Relaxed structures: Fm-3m Ni(100) on Fm-3m TiC(100)

8 cells of Ni(100) on 5 of TiC(100), with [010] along [01-3]; the film is strained by −1.4% and −1.4% in the plane and +1.6% along its normal. The learned potential PET-MAD placed the film on the substrate, for up to three pairs of terminations. DFT then relaxed up to 6 Å on each side of the interface, with the rest of the substrate held and the rest of the film rigid, and the same atoms of each slab alone.

The strained slab of Fm-3m Ni(100) alone (Ni56), relaxed in r2SCAN+rVV10:
56
Lattice="3.0589 6.1178 0 -6.1178 3.0589 0 0 0 24" pbc="T T F"
Ni -0.766 1.53 6.768
Ni -3.825 3.06 6.768
Ni -1.531 3.824 6.768
Ni 0.763 4.589 6.768
Ni -4.59 5.354 6.768
Ni -2.296 6.118 6.768
Ni -0.002 6.883 6.768
Ni -3.06 8.413 6.768
Ni -2.296 2.295 8.468
Ni -0.002 3.06 8.467
Ni -5.355 3.824 8.467
Ni -3.061 4.589 8.467
Ni -0.766 5.354 8.467
Ni 1.528 6.118 8.468
Ni -3.825 6.883 8.468
Ni -1.531 7.648 8.467
Ni -0.766 1.53 10.242
Ni -3.825 3.06 10.242
Ni -1.531 3.824 10.242
Ni 0.763 4.589 10.242
Ni -4.59 5.354 10.242
Ni -2.296 6.118 10.242
Ni -0.002 6.883 10.242
Ni -3.06 8.413 10.242
Ni -2.296 2.295 12
Ni -0.002 3.06 12
Ni -5.355 3.824 12
Ni -3.061 4.589 12
Ni -0.766 5.354 12
Ni 1.528 6.118 12
Ni -3.825 6.883 12
Ni -1.531 7.648 12
Ni -0.766 1.53 13.761
Ni -3.825 3.06 13.761
Ni -1.531 3.824 13.761
Ni 0.763 4.589 13.761
Ni -4.59 5.354 13.761
Ni -2.296 6.118 13.761
Ni -0.002 6.883 13.761
Ni -3.06 8.413 13.761
Ni -2.296 2.295 15.523
Ni -0.002 3.06 15.523
Ni -5.355 3.824 15.523
Ni -3.061 4.589 15.523
Ni -0.766 5.354 15.523
Ni 1.528 6.118 15.523
Ni -3.825 6.883 15.523
Ni -1.531 7.648 15.523
Ni -0.766 1.53 17.284
Ni -3.825 3.06 17.284
Ni -1.531 3.824 17.284
Ni 0.763 4.589 17.284
Ni -4.59 5.354 17.284
Ni -2.296 6.118 17.284
Ni -0.002 6.883 17.284
Ni -3.06 8.413 17.284
